Relaxed point defects in BaSn2P2 (P42mc)

Each is one defect in a periodic cell, named by the atoms that it adds and removes. Nearby atoms may have rearranged, and its site needn't be the most stable one. Unless it was free, the lattice is the bulk crystal's, which may come from another functional.

P in place of one Ba atom (Ba11P25Sn24, charge -4, atomic moments summing to 0.5 μB), loosely relaxed in r2SCAN+rVV10:
60
Lattice="-8.0888 8.0888 0 -8.0888 0 -9.0836 -8.0888 -8.0888 9.0836" pbc="T T T"
P -14.507 6.225 -6.932
P -10.061 -1.884 -6.612
P -9.825 1.998 -6.582
Sn -13.668 4.053 -5.957
Sn -10.839 4.196 -5.74
Ba -8.021 -0.042 -4.462
Ba -12.038 0.053 -4.35
Ba -3.975 -0.039 -4.288
Sn -14.795 4.006 -3.429
Sn -9.265 4.074 -3.448
Sn -17.572 3.99 -3.333
Sn -14.653 -4.053 -2.944
P -18.06 -1.809 -2.403
P -14.113 -1.561 -2.44
P -6.207 -1.899 -2.272
P -14.347 1.823 -2.279
P -9.797 -1.853 -2.197
P -6.096 1.586 -2.23
P -9.833 1.904 -2.232
P -9.884 6.189 -2.176
P -17.989 1.841 -2.085
Sn -20.388 2.574 -1.532
Sn -12.068 -2.556 -1.369
Sn -12.113 2.577 -1.414
Sn -3.917 2.6 -1.386
Sn -12.103 5.417 -1.335
Ba -16.187 -0.548 -0.015
Ba -7.995 -0.027 0.001
Ba -16.292 3.864 0.215
Ba -8.433 4.141 0.335
Sn -20.4 -1.311 1.026
Sn -12.422 -6.569 1.066
Sn -12.121 -1.394 1.131
Sn -3.834 1.326 1.073
Sn -12.16 1.425 1.091
Sn -4.086 -1.477 1.177
P -16.176 -5.25 1.414
P -9.907 -1.885 2.218
P -18.296 1.835 2.231
P -14.382 1.897 2.179
P -6.292 -1.899 2.292
P -6.031 1.73 2.282
P -10.005 1.899 2.34
P -18.32 -1.691 2.408
P -14.186 -1.762 2.491
P -14.46 -6.053 2.585
Sn -10.684 -4.025 3.298
Sn -5.706 -4.083 3.433
Sn -10.906 4.018 3.379
Sn -13.53 -3.887 3.61
Ba -16.183 0.114 4.304
Ba -8.006 -0.085 4.53
Ba -11.978 -0.054 4.554
Sn -9.297 -4.027 5.685
Sn -14.601 -4.002 6.226
P -9.946 -6.309 6.553
P -14.175 1.143 6.558
P -14.257 -1.109 6.693
Sn -12.245 -2.49 7.563
Ba -8.159 -7.915 8.829

P in place of one Sn atom (Ba12P25Sn23, charge +1), loosely relaxed in r2SCAN+rVV10:
60
Lattice="-8.0888 8.0888 0 -8.0888 0 -9.0836 -8.0888 -8.0888 9.0836" pbc="T T T"
P -9.961 -1.853 -6.768
P -9.99 1.82 -6.843
P -14.301 6.21 -6.764
Sn -10.623 4.043 -5.88
Sn -13.497 4.033 -5.81
Ba -8.089 -0.072 -4.57
Ba -4.007 -0.032 -4.356
Ba -12.127 -0.036 -4.326
Sn -9.306 4.036 -3.413
Sn -17.538 4.055 -3.377
Sn -14.756 4.074 -3.359
P -6.336 2.122 -2.357
P -9.812 1.861 -2.263
P -9.822 6.205 -2.251
P -18.004 -1.857 -2.225
P -14.354 -1.903 -2.196
P -9.922 -1.866 -2.186
P -6.185 -1.811 -2.214
P -17.973 1.875 -2.199
P -14.311 1.869 -2.233
Sn -12.062 2.594 -1.389
Sn -4.065 2.639 -1.375
Sn -12.054 5.447 -1.368
Sn -12.134 -2.646 -1.303
Sn -20.207 2.596 -1.316
Ba -16.177 0.011 -0.012
Ba -8.074 0.005 -0.002
Ba -0.033 -0.006 -0.011
Ba -16.168 -4.032 0.24
Ba -8.139 -4.048 0.292
Ba -8.071 4.041 0.285
Sn -20.27 -1.377 1.08
Sn -4.032 -1.428 1.103
Sn -12.131 1.346 1.077
Sn -4.089 1.369 1.078
Sn -12.187 -1.461 1.181
Sn -20.284 1.426 1.175
P -18.076 -1.824 2.249
P -6.203 -1.851 2.306
P -14.288 1.842 2.276
P -9.983 1.796 2.314
P -6.2 1.842 2.347
P -14.351 -6.23 2.411
P -14.349 -1.864 2.418
P -10.009 -1.863 2.37
P -18.118 1.854 2.364
Sn -5.446 -4.058 3.227
Sn -10.686 4.022 3.235
Sn -10.756 -4.046 3.34
Sn -13.648 -4.049 3.417
Ba -8.066 -0.016 4.537
Ba -16.169 0.064 4.505
Ba -12.083 0.052 4.722
Sn -6.662 -4.093 5.705
Sn -9.431 -4.05 5.729
P -14.782 -4.05 5.753
P -14.436 -2.133 6.739
P -9.931 -6.232 6.865
P -14.321 1.796 6.866
Sn -12.144 -2.621 7.697

P in place of one Sn atom (Ba12P25Sn23, charge -1), relaxed in r2SCAN+rVV10:
60
Lattice="-8.0888 8.0888 0 -8.0888 0 -9.0836 -8.0888 -8.0888 9.0836" pbc="T T T"
P -14.411 6.232 -6.962
P -10.082 1.831 -6.817
P -10.005 -1.866 -6.745
Sn -13.653 4.05 -5.98
Sn -10.803 4.075 -5.905
Ba -7.952 -0.019 -4.67
Ba -11.954 -0.002 -4.347
Ba -11.873 7.942 -4.143
Sn -9.41 4.02 -3.494
Sn -14.724 4.009 -3.436
Sn -17.488 4.052 -3.309
P -6.078 1.899 -2.56
P -14.191 1.756 -2.466
P -6.062 -1.862 -2.391
P -14.104 -1.724 -2.293
P -9.802 1.862 -2.251
P -9.78 -1.833 -2.162
P -17.816 -1.88 -2.138
P -9.816 6.113 -2.145
P -17.882 1.944 -2.017
Sn -12.074 2.493 -1.355
Sn -12.068 5.352 -1.306
Sn -12.029 -5.394 -1.165
Sn -11.991 -2.542 -1.243
Ba -7.809 -0.002 -0.238
Ba -15.993 0.01 -0.131
Ba -16.436 -4.035 0.136
Ba -8.297 4.024 0.241
Ba -8.77 -4.057 0.959
Sn -20.293 -1.289 1.036
Sn -4.118 1.378 0.993
Sn -4.085 -1.437 1.122
Sn -12.177 1.278 1.143
Sn -12.286 -6.577 1.317
Sn -12.262 -1.517 1.31
P -14.613 -6.022 2.172
P -14.576 -2.07 2.178
P -6.303 1.847 2.155
P -6.278 -1.9 2.279
P -18.155 -1.774 2.297
P -14.344 1.838 2.315
P -10.007 1.789 2.322
P -10.388 -6.129 2.844
P -10.354 -1.956 2.83
P -13.951 -4.055 2.883
Sn -5.47 -4.068 3.266
Sn -10.711 4.006 3.304
Sn -11.422 -4.022 3.963
Ba -7.991 -0.115 4.433
Ba -16.08 0.114 4.488
Ba -11.897 0.157 4.977
Sn -14.697 -4.021 5.345
Sn -9.192 -4.011 5.615
Sn -6.475 -4.015 5.849
P -14.194 -1.851 6.536
P -9.727 -6.16 6.927
P -14.156 1.834 6.915
Sn -12.032 -5.433 7.603
Sn -12.043 -2.571 7.643
Ba -16.119 0.014 8.991
